Relaxed structures from a DFT study of atomic F adsorbed on Si-terminated PtSi(011) (axes b < a < c)

They can include metastable forms and reference structures, such as a clean host or a free molecule. Learned potentials proposed many of the starting structures, and made any amorphous part.

A slab (FPt48Si48), relaxed in rev-vdW-DF2 with the first 48 atoms held:
97
Lattice="13.2958 0 0 -5.9615 11.8844 0 0 0 22.5" pbc="T T F"
Si 6.135 1.099 6
Si 12.101 1.52 6
Si 1.321 4.07 6
Si 7.286 4.491 6
Si -3.494 7.041 6
Si 2.472 7.462 6
Si 4.988 10.012 6
Si -2.342 10.433 6
Pt 3.877 0.831 6.859
Pt 8.06 2.352 6.859
Pt -0.938 3.802 6.859
Pt 3.245 5.323 6.859
Pt 7.544 6.773 6.859
Pt -1.569 8.294 6.859
Pt 2.729 9.744 6.859
Pt 6.912 11.265 6.859
Pt 10.164 0.376 7.21
Pt 1.167 1.826 7.21
Pt 5.35 3.347 7.21
Pt 9.648 4.797 7.21
Pt 0.535 6.318 7.21
Pt 4.834 7.768 7.21
Pt -4.279 9.289 7.21
Pt 0.019 10.739 7.21
Si 7.906 0.108 8.069
Si 10.422 2.658 8.069
Si 3.091 3.079 8.069
Si 5.607 5.629 8.069
Si -1.723 6.051 8.069
Si 0.793 8.601 8.069
Si 6.758 9.022 8.069
Si -4.021 11.572 8.069
Si 4.608 0.151 9.099
Si 7.124 2.701 9.099
Si -0.206 3.122 9.099
Si 2.31 5.672 9.099
Si 8.275 6.093 9.099
Si -2.505 8.643 9.099
Si 3.461 9.065 9.099
Si 5.977 11.615 9.099
Pt 0.567 0.984 9.958
Pt 4.866 2.433 9.958
Pt 9.049 3.955 9.958
Pt 0.051 5.405 9.958
Pt 4.234 6.926 9.958
Pt 8.533 8.376 9.958
Pt -0.58 9.897 9.958
Pt 3.719 11.347 9.958
Pt 6.955 0.471 10.268
Pt 11.175 1.969 10.266
Pt 2.139 3.444 10.265
Pt 6.36 4.936 10.263
Pt -2.674 6.412 10.262
Pt 1.548 7.911 10.265
Pt 5.798 9.39 10.273
Pt -3.266 10.881 10.265
Si 2.847 1.302 11.12
Si 8.946 1.636 11.12
Si -1.968 4.27 11.12
Si 4.128 4.612 11.122
Si 6.506 7.24 11.091
Si -0.683 7.58 11.123
Si 1.701 10.211 11.122
Si 7.791 10.568 11.108
Si -0.427 1.234 12.283
Si 5.538 1.633 12.288
Si 8.056 4.183 12.282
Si 0.721 4.618 12.29
Si 3.244 7.159 12.293
Si 9.223 7.571 12.282
Si -1.58 10.135 12.288
Si 4.402 10.543 12.289
Pt 10.545 0.97 13.045
Pt 5.731 3.942 13.036
Pt 0.915 6.926 13.048
Pt -3.923 9.881 13.045
Pt 0.408 11.333 13.046
Pt 1.551 2.434 13.051
Pt 10.026 5.394 13.055
Pt 5.225 8.353 13.101
Pt 3.576 0.415 13.196
Pt 7.842 1.891 13.201
Pt -1.238 3.398 13.199
Pt 3.026 4.864 13.206
Pt 7.242 6.373 13.171
Pt -1.785 7.843 13.209
Pt 2.452 9.336 13.2
Pt 6.7 10.834 13.209
Si 4.963 6.093 14.147
Si 7.479 8.673 14.087
Si 1.296 0.183 14.15
Si 3.822 2.711 14.168
Si 9.781 3.128 14.162
Si -0.995 5.686 14.17
Si 0.163 9.086 14.155
Si 2.68 11.625 14.168
F 7.712 8.512 15.672
